Relaxed structures from a DFT study of these cases:
- N on O's site near the interface of amorphous Al2O3 on amorphous InGaZnO4
- N on O's site with added H near the interface of amorphous Al2O3 on amorphous InGaZnO4

They can include metastable forms and reference structures, such as a clean host or a free molecule. Learned potentials proposed many of the starting structures, and made any amorphous part.

A periodic cell (Al52Ga20In20NO157Zn20, charge +3, net moment 2 μB), relaxed in HSE06:
270
Lattice="11 0 0 0 11 0 0 0 25.6374" pbc="T T T"
Ga 8.306 3.709 0.302
O 7.564 9.447 0.274
O 0.227 9.895 0.254
In 2.585 3.948 0.498
Zn 6.864 0.202 0.649
Zn 3.506 0.546 0.645
O 5.665 7.208 0.668
Ga 5.693 5.308 1.025
O 8.978 5.3 1.042
In 10.939 6.111 1.063
In 3.542 7.485 1.121
O 1.374 7.701 1.141
In 9.395 9.049 1.081
O 5.843 3.195 1.166
O 3.849 5.367 1.345
O 9.103 2.657 1.625
Zn 0.017 2.884 1.65
O 3.074 2.188 1.653
O 3.296 9.902 1.697
O 0.385 0.934 1.76
Zn 1.433 9.636 1.817
O 0.919 4.526 2.161
O 5.835 0.238 2.398
Ga 5.801 2.076 2.546
O 9.721 7.49 2.527
O 8.826 10.473 2.621
O 6.41 5.564 2.8
Zn 8.493 5.747 2.89
Ga 10.386 0.273 3.13
O 4.281 7.744 3.105
Ga 2.888 2.045 3.447
Zn 8.875 2.823 3.523
O 0.459 9.71 3.546
In 4.283 9.913 3.513
O 7.151 2.067 3.806
O 4.64 2.684 3.881
Zn 4.977 4.692 3.878
Ga 1.388 4.88 3.942
O 1.198 6.743 3.863
Ga 10.833 7.938 3.927
In 6.093 7.332 4.097
O 1.581 2.989 4.234
O 9.322 4.527 4.243
In 7.419 10.925 4.221
O 3.016 0.489 4.447
Zn 3.02 7.116 4.521
O 10.087 1.395 4.558
O 3.227 5.13 4.597
O 5.995 9.411 4.596
O 7.922 6.928 4.928
Zn 1.659 10.178 5.035
O 3.084 8.91 5.242
Ga 5.88 2.504 5.449
O 6.203 4.324 5.444
Zn 0.2 2.848 5.619
O 10.581 8.054 5.748
O 8.643 10.096 5.75
O 0.859 4.793 5.881
In 8.216 5 5.889
O 5.057 6.816 5.919
O 6.923 1.141 6.055
In 2.822 4.094 6.418
In 9.824 0.53 6.642
Zn 3.054 1.001 6.579
O 4.329 2.502 6.577
In 8.534 8.174 6.567
Zn 0.137 6.299 6.723
In 4.603 8.635 6.692
O 0.756 10.588 6.713
O 1.661 2.44 7.105
O 9.857 2.618 7.098
O 4.535 10.69 7.103
Zn 5.627 5.414 7.228
O 9.271 6.26 7.308
Ga 0.401 8.889 7.292
O 1.49 7.477 7.599
O 6.759 8.773 7.603
O 7.394 4.399 7.75
In 6.721 10.925 7.669
O 4.015 4.552 8.1
O 8.62 0.471 8.403
O 9.948 8.847 8.424
In 8.144 2.604 8.526
Ga 4.467 2.713 8.531
O 6.131 1.945 8.722
In 0.296 3.036 8.709
O 3.991 8.633 8.792
Ga 4.214 10.457 8.949
O 3.401 1.105 9.048
Zn 8.444 5.547 8.982
O 5.853 6.229 9.088
Zn 2.217 7.426 9.331
O 0.075 1.116 9.496
O 9.483 3.895 9.62
In 6.24 8.2 9.587
O 5.929 10.441 9.697
Zn 1.795 0.686 10.034
O 1.589 4 9.991
Ga 9.919 7.939 10.048
Ga 4.63 5.266 10.056
O 8.232 7.105 10.188
O 4.454 3.414 10.372
O 0.416 6.958 10.407
In 9.518 0.231 10.471
N 1.989 9.684 10.519
Zn 6.144 1.346 10.584
O 3.265 6.465 10.581
O 8.067 1.718 10.677
Ga 2.78 3.191 11.2
O 9.741 9.355 11.285
O 2.677 9.39 11.505
In 0.986 5.38 11.635
O 5.598 8.523 11.598
O 2.234 1.532 11.701
In 9.176 3.111 11.673
O 5.459 5.805 11.892
Ga 4.303 7.259 11.914
Zn 7.475 6.379 11.972
O 5.397 1.046 12.305
O 10.986 3.62 12.334
O 2.743 4.444 12.521
O 8.151 4.676 12.485
Zn 5.596 10.186 12.457
O 10.155 0.921 12.557
Ga 0.942 1.268 12.969
Ga 9.786 8.969 13.102
O 8.245 7.841 13.177
Zn 4.397 4.774 13.375
O 3.355 7.605 13.391
O 0.46 8.255 13.546
Ga 2.15 9.057 13.467
Ga 6.024 1.978 13.735
O 0.323 5.661 13.656
O 7.868 2.184 13.783
O 1.586 10.769 13.879
O 5.911 3.787 14.001
Al 7.771 4.093 14.101
Al 0.033 3.993 14.154
O 6.402 10.101 14.234
O 0.836 2.402 14.364
Ga 7.138 8.447 14.463
O 9.443 9.911 14.652
In 9.343 1.05 14.793
Al 0.487 6.944 14.775
O 9.4 3.81 14.923
O 7.447 5.626 15.066
O 4.126 5.707 15.24
O 3.079 9.227 15.158
Al 3.666 7.525 15.3
O 5.68 7.585 15.347
O 5.36 1.439 15.407
O 1.986 6.769 15.627
Al 1.97 10.491 15.662
O 3.088 3.4 15.778
Al 5.801 5.689 15.837
O 10.116 7.268 15.841
Al 6.204 10.939 15.802
O 0.718 4.283 15.975
Al 2.468 5.051 16.032
Al 1.399 2.532 16.079
Al 8.543 6.469 16.231
O 7.992 8.303 16.228
Al 9.816 9.042 16.241
O 7.863 0.294 16.288
O 2.28 1.039 16.31
O 0.483 9.726 16.338
Al 4.586 2.754 16.416
O 10.494 1.862 16.495
Al 9.708 3.501 16.724
O 5.711 4.125 16.782
O 5.486 9.751 16.866
Al 6.346 8.164 17.06
O 8.006 2.789 17.302
O 8.887 5.08 17.259
O 3.97 7.659 17.33
O 6.719 6.37 17.392
Al 7.219 4.303 17.696
O 2.708 10.197 17.691
Al 7.885 1.137 17.839
O 2.503 5.228 17.808
O 4.295 1.957 17.941
Al 4.134 9.322 17.9
O 1.527 2.594 18.043
Al 0.99 9.611 18.043
Al 2.639 1.086 18.153
Al 2.713 6.871 18.356
O 10.093 9.103 18.37
O 10.312 3.5 18.501
O 1.343 7.967 18.515
Al 1.164 4.306 18.643
O 6.455 0.516 18.66
Al 10.878 1.784 18.666
O 0.838 0.196 18.827
O 9.313 0.819 18.795
O 6.716 8.458 18.77
O 0.117 5.738 18.855
Al 9.46 5.037 19.207
Al 7.2 6.754 19.231
Al 10.694 7.422 19.227
O 8.946 6.839 19.27
O 7.43 4.762 19.384
Al 5.103 1.514 19.49
Al 9.461 10.277 19.627
O 4.524 9.343 19.659
Al 6.351 9.957 19.832
O 3.33 0.892 19.88
O 3.424 6.739 19.962
O 1.873 4.241 20.339
O 0.454 1.904 20.441
O 5.916 6.386 20.4
O 5.967 2.805 20.466
O 7.985 10.143 20.5
Al 0.956 0.179 20.713
Al 6.117 4.617 20.841
Al 4.816 7.765 20.78
O 2.066 9.754 20.846
O 5.552 0.356 20.894
O 9.75 4.728 20.931
O 0.104 7.48 20.952
O 10.446 10.302 21.041
Al 3.739 10.488 20.958
Al 2.926 5.474 21.086
Al 1.283 2.997 21.474
O 6.175 8.796 21.469
O 4.348 4.567 21.671
Al 6.588 1.667 21.828
Al 0.029 5.793 21.804
Al 1.649 8.168 21.771
O 3.586 8.22 22.039
Al 7.579 9.618 22.142
O 8.25 2.345 22.247
O 1.784 6.277 22.158
O 7.176 4.849 22.324
Al 8.871 4.198 22.395
O 0.961 0.45 22.517
O 2.655 2.446 22.519
O 0.392 3.96 22.619
O 3.839 10.935 22.761
Al 4.115 3.345 22.934
Al 10.587 10.219 22.855
O 6.985 0.109 23.006
O 9.044 9.07 22.985
O 5.583 2.374 23.137
O 9.761 5.946 23.074
Al 2.423 0.833 23.304
O 0.75 8.843 23.273
O 5.026 6.459 23.642
Al 6.572 5.761 23.722
Al 4.134 7.922 23.668
Al 5.335 10.845 23.72
Al 9.263 7.46 23.764
Al 8.687 1.708 23.859
O 9.978 0.514 24.175
O 9.309 3.525 24.204
O 7.572 7.165 24.212
O 5.361 9.144 24.25
Al 0.101 3.884 24.319
O 4.05 3.461 24.698
O 2.83 8.078 24.816
O 2.098 0.493 24.959
Al 5.709 2.636 25.023
Al 1.033 8.4 25.012
O 6.681 4.604 25.105
O 5.183 0.796 25.235
O 7.496 1.945 25.181
O 1.02 5.097 25.181
O 10.262 7.654 25.224
Al 6.537 8.218 25.202
O 0.563 2.544 25.358
Al 0.396 0.724 25.504

A periodic cell (Al52Ga20In20NO157Zn20, charge +3, net moment 2 μB), relaxed in HSE06:
270
Lattice="11 0 0 0 11 0 0 0 25.6374" pbc="T T T"
Ga 8.307 3.705 0.304
O 7.565 9.445 0.276
O 0.228 9.892 0.256
In 2.587 3.944 0.499
Zn 6.863 0.199 0.648
Zn 3.509 0.541 0.646
O 5.667 7.206 0.671
Ga 5.694 5.305 1.026
O 8.979 5.296 1.046
In 10.939 6.107 1.065
In 3.543 7.481 1.123
O 1.374 7.697 1.143
In 9.396 9.045 1.083
O 5.844 3.192 1.166
O 3.85 5.363 1.346
O 9.105 2.652 1.626
O 3.077 2.183 1.655
Zn 0.019 2.881 1.651
O 3.298 9.898 1.7
O 0.388 0.931 1.762
Zn 1.435 9.632 1.818
O 0.921 4.522 2.163
O 5.836 0.236 2.397
Ga 5.802 2.073 2.546
O 9.722 7.486 2.528
O 8.83 10.467 2.627
O 6.411 5.561 2.802
Zn 8.494 5.743 2.895
Ga 10.39 0.269 3.132
O 4.281 7.739 3.108
Ga 2.89 2.039 3.448
Zn 8.877 2.819 3.524
O 0.462 9.706 3.547
In 4.287 9.908 3.515
O 7.152 2.064 3.805
O 4.641 2.679 3.882
Zn 4.978 4.688 3.879
Ga 1.39 4.873 3.944
O 1.199 6.737 3.869
Ga 10.835 7.934 3.927
In 6.094 7.328 4.101
O 1.582 2.982 4.234
O 9.324 4.521 4.246
In 7.423 10.923 4.222
O 3.019 0.484 4.449
Zn 3.022 7.11 4.524
O 10.088 1.388 4.561
O 3.228 5.123 4.599
O 6.002 9.407 4.59
O 7.922 6.919 4.93
Zn 1.661 10.172 5.035
O 3.087 8.905 5.244
Ga 5.881 2.5 5.449
O 6.204 4.32 5.446
Zn 0.202 2.841 5.62
O 10.579 8.051 5.748
O 8.634 10.094 5.767
O 0.861 4.784 5.883
In 8.217 4.991 5.893
O 5.054 6.811 5.921
O 6.927 1.141 6.054
In 2.824 4.086 6.42
In 9.831 0.527 6.647
Zn 3.062 0.993 6.573
O 4.332 2.495 6.58
In 8.534 8.165 6.568
Zn 0.136 6.293 6.717
In 4.593 8.623 6.705
O 0.759 10.58 6.714
O 1.664 2.431 7.111
O 9.857 2.618 7.097
O 4.545 10.682 7.103
Zn 5.627 5.41 7.23
O 9.274 6.252 7.309
Ga 0.403 8.882 7.292
O 1.493 7.468 7.591
O 6.757 8.758 7.604
In 6.734 10.91 7.657
O 7.393 4.395 7.755
O 4.018 4.546 8.1
O 8.624 0.466 8.404
O 9.953 8.841 8.426
In 8.143 2.599 8.529
Ga 4.474 2.71 8.532
O 6.133 1.936 8.723
In 0.29 3.043 8.706
O 3.972 8.636 8.799
Ga 4.234 10.451 8.949
Zn 8.449 5.541 8.985
O 3.418 1.091 9.06
O 5.852 6.23 9.088
Zn 2.224 7.388 9.316
O 0.071 1.112 9.484
O 9.483 3.89 9.623
In 6.255 8.195 9.596
O 5.949 10.429 9.692
Zn 1.801 0.754 10.021
O 1.593 3.99 9.996
Ga 4.645 5.262 10.068
Ga 9.925 7.935 10.052
O 8.236 7.102 10.191
O 4.461 3.412 10.375
O 0.422 6.95 10.401
In 9.52 0.227 10.47
O 1.902 9.712 10.503
Zn 6.15 1.335 10.584
O 3.266 6.452 10.581
O 8.069 1.715 10.675
Ga 2.79 3.197 11.211
O 9.742 9.352 11.287
N 2.624 9.428 11.463
In 0.989 5.381 11.64
O 5.59 8.525 11.6
O 2.242 1.536 11.711
In 9.18 3.099 11.683
O 5.461 5.809 11.892
Ga 4.295 7.261 11.913
Zn 7.479 6.374 11.979
O 5.396 1.047 12.304
O 10.987 3.629 12.337
O 10.153 0.939 12.545
O 2.747 4.449 12.527
O 8.152 4.67 12.486
Zn 5.576 10.186 12.464
Ga 0.94 1.275 12.972
Ga 9.789 8.965 13.104
O 8.245 7.839 13.179
Zn 4.398 4.783 13.384
O 3.35 7.585 13.395
Ga 2.157 9.07 13.432
O 0.463 8.26 13.548
Ga 6.024 1.978 13.733
O 0.331 5.666 13.663
O 7.868 2.183 13.786
O 1.56 10.774 13.885
O 5.911 3.787 13.999
Al 7.77 4.093 14.103
Al 0.033 3.999 14.158
O 6.399 10.102 14.234
O 0.838 2.41 14.365
Ga 7.135 8.448 14.462
O 9.44 9.913 14.651
In 9.34 1.05 14.799
Al 0.494 6.953 14.777
O 9.4 3.813 14.924
O 7.445 5.626 15.067
O 3.078 9.233 15.137
O 4.125 5.707 15.246
Al 3.661 7.528 15.294
O 5.679 7.586 15.348
O 5.359 1.44 15.406
O 1.986 6.771 15.639
Al 1.962 10.488 15.653
O 3.086 3.4 15.781
Al 5.8 5.692 15.842
O 10.116 7.27 15.839
Al 6.202 10.94 15.803
O 0.714 4.281 15.985
Al 2.466 5.051 16.037
Al 1.399 2.53 16.08
Al 8.544 6.469 16.229
O 7.992 8.303 16.227
Al 9.814 9.042 16.24
O 7.861 0.294 16.29
O 2.276 1.034 16.309
O 0.48 9.723 16.339
Al 4.585 2.754 16.416
O 10.493 1.861 16.494
Al 9.714 3.504 16.724
O 5.712 4.125 16.783
O 5.485 9.752 16.867
Al 6.345 8.165 17.061
O 8.008 2.789 17.302
O 8.887 5.081 17.26
O 3.97 7.662 17.33
O 6.718 6.37 17.394
Al 7.221 4.302 17.696
O 2.707 10.194 17.691
Al 7.885 1.138 17.84
O 2.505 5.226 17.813
O 4.295 1.954 17.939
Al 4.134 9.323 17.902
O 1.527 2.59 18.045
Al 0.99 9.61 18.043
Al 2.639 1.082 18.151
Al 2.713 6.872 18.355
O 10.092 9.101 18.373
O 10.313 3.499 18.503
O 1.342 7.967 18.517
Al 1.163 4.305 18.643
O 6.456 0.516 18.662
Al 10.879 1.783 18.669
O 0.838 0.194 18.829
O 9.314 0.819 18.796
O 6.717 8.458 18.771
O 0.117 5.737 18.857
Al 9.46 5.037 19.208
Al 7.2 6.754 19.231
Al 10.694 7.422 19.229
O 8.945 6.838 19.274
O 7.43 4.761 19.384
Al 5.103 1.513 19.49
Al 9.462 10.276 19.628
O 4.524 9.343 19.661
Al 6.352 9.957 19.833
O 3.33 0.891 19.88
O 3.425 6.739 19.962
O 1.873 4.239 20.34
O 0.454 1.901 20.443
O 5.916 6.385 20.401
O 5.967 2.804 20.467
O 7.985 10.143 20.501
Al 0.956 0.177 20.714
Al 6.118 4.617 20.841
Al 4.816 7.764 20.78
O 2.067 9.752 20.849
O 5.552 0.356 20.896
O 9.751 4.725 20.933
O 0.104 7.478 20.954
O 10.446 10.3 21.043
Al 3.74 10.488 20.958
Al 2.926 5.473 21.085
Al 1.284 2.995 21.475
O 6.175 8.795 21.471
O 4.348 4.566 21.672
Al 6.588 1.666 21.828
Al 0.029 5.792 21.804
Al 1.65 8.165 21.772
O 3.586 8.216 22.041
Al 7.58 9.617 22.143
O 8.251 2.343 22.249
O 1.785 6.275 22.159
O 7.177 4.848 22.325
Al 8.871 4.196 22.397
O 0.962 0.448 22.519
O 2.656 2.444 22.52
O 0.393 3.958 22.62
O 3.84 10.932 22.762
Al 4.116 3.344 22.935
Al 10.588 10.216 22.856
O 6.986 0.107 23.008
O 9.045 9.068 22.987
O 5.585 2.373 23.138
O 9.762 5.944 23.076
Al 2.424 0.831 23.305
O 0.751 8.84 23.275
O 5.027 6.456 23.647
Al 6.574 5.759 23.724
Al 4.135 7.918 23.67
Al 5.336 10.841 23.721
Al 9.264 7.458 23.765
Al 8.688 1.706 23.861
O 9.979 0.511 24.177
O 9.31 3.523 24.206
O 7.573 7.163 24.214
Al 0.102 3.881 24.32
O 5.362 9.141 24.252
O 4.051 3.459 24.699
O 2.831 8.075 24.819
O 2.1 0.49 24.96
Al 5.71 2.634 25.024
Al 1.034 8.397 25.014
O 6.682 4.601 25.107
O 5.184 0.794 25.235
O 7.497 1.942 25.182
O 1.021 5.093 25.183
O 10.262 7.651 25.226
Al 6.538 8.216 25.204
O 0.565 2.541 25.359
Al 0.398 0.72 25.505

A periodic cell (Al52Ga20In20NO157Zn20, charge +2, net moment 1 μB), relaxed in HSE06:
270
Lattice="11 0 0 0 11 0 0 0 25.6374" pbc="T T T"
O 7.558 9.445 0.246
O 0.238 9.897 0.243
Ga 8.299 3.75 0.293
In 2.577 3.944 0.465
Zn 6.889 0.216 0.612
Zn 3.501 0.541 0.63
O 5.673 7.204 0.678
Ga 5.669 5.296 1.024
O 5.809 3.192 1.144
O 8.963 5.332 1.077
In 10.933 6.121 1.104
In 3.533 7.489 1.079
O 1.362 7.7 1.133
In 9.394 9.054 1.054
O 3.824 5.374 1.296
O 3.045 2.201 1.613
O 9.097 2.678 1.586
Zn 0.01 2.889 1.622
O 3.317 9.829 1.581
O 0.39 0.946 1.735
Zn 1.445 9.633 1.819
O 0.897 4.513 2.195
O 5.838 0.24 2.352
Ga 5.801 2.082 2.533
O 9.714 7.533 2.541
O 8.824 10.519 2.526
O 6.367 5.52 2.804
Zn 8.489 5.786 2.932
Ga 10.386 0.271 3.095
O 4.222 7.714 3.082
Ga 2.854 2.027 3.408
In 4.28 9.88 3.429
Zn 8.854 2.839 3.481
O 0.462 9.729 3.548
O 7.155 2.057 3.776
O 4.61 2.659 3.857
Zn 4.955 4.662 3.916
O 1.127 6.745 3.872
Ga 1.363 4.879 3.969
Ga 10.807 7.989 3.961
In 6.035 7.287 4.062
In 7.364 10.897 4.109
O 2.985 0.381 4.165
O 1.635 2.994 4.319
O 9.324 4.509 4.259
O 10.104 1.434 4.491
Zn 2.95 7.123 4.485
O 5.988 9.352 4.505
O 3.208 5.157 4.606
O 7.911 6.864 4.823
Zn 1.717 10.23 5.046
O 3.064 8.873 5.254
Ga 5.753 2.427 5.453
O 6.164 4.235 5.467
O 8.703 10.046 5.514
Zn 0.16 2.9 5.643
O 10.557 8.096 5.804
O 6.707 0.963 5.934
O 0.835 4.824 5.898
In 8.187 4.96 5.887
O 5.141 6.793 5.944
In 2.803 4.043 6.403
In 8.432 8.175 6.412
In 9.765 0.534 6.46
O 4.229 2.395 6.599
Zn 0.098 6.329 6.747
In 4.546 8.579 6.715
O 0.751 10.629 6.696
Zn 2.857 0.978 7.048
O 9.812 2.576 7.074
O 1.562 2.481 7.17
Zn 5.625 5.37 7.264
O 9.201 6.338 7.297
Ga 0.378 8.947 7.349
O 4.33 10.594 7.257
O 6.778 8.789 7.583
O 7.422 4.361 7.731
O 1.431 7.512 7.668
In 6.503 10.945 7.673
O 4.012 4.522 8.053
O 8.519 0.418 8.167
In 8.155 2.571 8.531
Ga 4.463 2.72 8.571
O 6.136 1.926 8.723
O 10.082 9.066 8.673
In 0.264 3 8.791
O 4.086 8.442 8.785
Zn 8.432 5.523 8.996
O 3.365 1.131 9.076
O 5.983 6.123 9.141
Ga 4.093 10.308 9.166
Zn 2.329 7.338 9.326
O 0.118 1.045 9.544
O 9.467 3.834 9.634
In 6.271 8.143 9.582
O 5.882 10.393 9.709
O 1.599 3.987 10.016
In 9.49 10.918 9.995
Zn 1.81 0.677 10.212
Ga 4.766 5.257 10.21
O 8.334 7.078 10.214
Ga 10.009 7.904 10.161
O 4.481 3.424 10.385
O 0.529 6.966 10.447
Zn 6.255 1.226 10.593
O 8.199 1.498 10.573
O 3.378 6.461 10.623
O 2.781 9.932 10.624
Ga 2.809 3.207 11.218
O 9.816 9.377 11.335
O 5.782 8.428 11.621
In 1.008 5.369 11.671
O 2.231 1.592 11.807
In 9.185 2.858 11.785
N 3.266 9.773 11.87
O 5.519 5.764 11.968
Zn 7.565 6.336 12.008
Ga 4.399 7.269 11.978
O 5.406 1.093 12.262
O 10.942 3.677 12.337
O 8.145 4.56 12.433
Zn 5.235 10.169 12.434
O 2.768 4.466 12.522
O 10.137 1.074 12.815
Ga 0.949 1.34 13.09
Ga 9.822 9 13.14
O 8.316 7.808 13.215
Zn 4.37 4.797 13.442
O 3.363 7.524 13.414
Ga 2.208 9.144 13.371
O 0.515 8.294 13.532
Ga 5.982 1.994 13.709
O 0.391 5.684 13.708
O 7.824 2.188 13.778
O 1.478 10.802 13.949
O 5.883 3.797 14.046
Al 0.024 4.03 14.143
Al 7.757 4.074 14.081
O 6.312 10.098 14.169
O 1 2.58 14.384
Ga 7.121 8.481 14.394
O 9.418 9.904 14.683
In 9.316 1.058 14.817
Al 0.537 7.008 14.777
O 9.406 3.812 14.907
O 7.451 5.613 15.047
O 3.089 9.257 15.108
O 4.119 5.715 15.289
Al 3.665 7.542 15.278
O 5.689 7.587 15.322
O 5.319 1.444 15.385
O 1.994 6.798 15.689
Al 1.95 10.489 15.658
Al 6.166 10.937 15.739
O 3.083 3.434 15.845
Al 5.808 5.686 15.834
O 10.135 7.277 15.825
Al 1.413 2.557 16.116
O 0.67 4.302 16.119
Al 2.459 5.079 16.081
Al 8.559 6.475 16.178
O 7.993 8.297 16.206
Al 9.81 9.033 16.242
O 7.816 0.312 16.258
O 2.271 1.04 16.323
Al 4.593 2.764 16.418
O 0.481 9.705 16.355
O 10.521 1.875 16.484
Al 9.78 3.548 16.706
O 5.726 4.122 16.79
O 5.49 9.764 16.849
Al 6.352 8.171 17.028
O 8.898 5.105 17.245
O 8.038 2.798 17.283
O 3.979 7.68 17.33
O 6.709 6.375 17.383
Al 7.246 4.303 17.672
O 2.708 10.195 17.699
Al 7.874 1.147 17.811
O 4.303 1.953 17.939
O 2.515 5.246 17.851
Al 4.147 9.338 17.889
O 1.532 2.59 18.073
Al 0.992 9.61 18.051
Al 2.643 1.087 18.151
Al 2.72 6.898 18.352
O 10.084 9.096 18.38
O 10.309 3.506 18.514
O 1.341 7.974 18.541
Al 1.144 4.32 18.62
O 6.462 0.524 18.665
Al 10.873 1.788 18.656
O 6.714 8.47 18.75
O 0.827 0.193 18.833
O 9.306 0.814 18.766
O 0.102 5.75 18.86
Al 9.45 5.044 19.206
Al 7.193 6.762 19.202
Al 10.682 7.43 19.234
O 8.934 6.844 19.294
O 7.435 4.758 19.368
Al 5.107 1.516 19.485
Al 9.457 10.284 19.616
O 4.528 9.353 19.654
Al 6.355 9.964 19.816
O 3.331 0.895 19.88
O 3.429 6.755 19.962
O 1.852 4.254 20.334
O 0.435 1.903 20.445
O 5.919 6.389 20.383
O 5.969 2.806 20.463
O 7.983 10.151 20.495
Al 0.945 0.182 20.709
Al 6.121 4.621 20.817
Al 4.819 7.77 20.764
O 2.06 9.759 20.847
O 5.552 0.358 20.893
O 9.747 4.727 20.933
Al 3.736 10.487 20.949
O 0.095 7.483 20.96
O 10.436 10.306 21.038
Al 2.921 5.479 21.064
Al 1.272 3.005 21.46
O 6.177 8.793 21.463
O 4.345 4.572 21.648
Al 6.587 1.665 21.82
Al 0.029 5.794 21.795
Al 1.645 8.171 21.764
O 3.588 8.229 22.025
Al 7.576 9.619 22.132
O 8.249 2.346 22.247
O 1.787 6.283 22.151
O 7.17 4.851 22.314
Al 8.863 4.202 22.387
O 0.953 0.45 22.515
O 2.653 2.447 22.495
O 0.397 3.968 22.619
Al 10.58 10.219 22.848
O 3.834 10.935 22.752
Al 4.114 3.347 22.906
O 6.978 0.103 23.003
O 9.039 9.071 22.981
O 5.583 2.38 23.122
O 9.762 5.946 23.073
Al 2.42 0.839 23.287
O 0.739 8.843 23.266
O 5.019 6.452 23.645
Al 6.567 5.76 23.713
Al 4.124 7.913 23.651
Al 5.327 10.832 23.71
Al 9.259 7.461 23.756
Al 8.684 1.716 23.86
O 9.97 0.516 24.172
O 9.297 3.54 24.201
O 7.565 7.164 24.198
O 5.344 9.133 24.246
Al 0.088 3.902 24.314
O 4.045 3.466 24.669
O 2.805 8.046 24.78
O 2.097 0.507 24.941
Al 5.695 2.626 25.006
Al 1.021 8.394 25.004
O 6.686 4.613 25.105
O 5.175 0.794 25.214
O 7.485 1.946 25.169
O 0.993 5.104 25.203
O 10.251 7.653 25.22
Al 6.527 8.211 25.194
O 0.557 2.551 25.334
Al 0.399 0.726 25.488
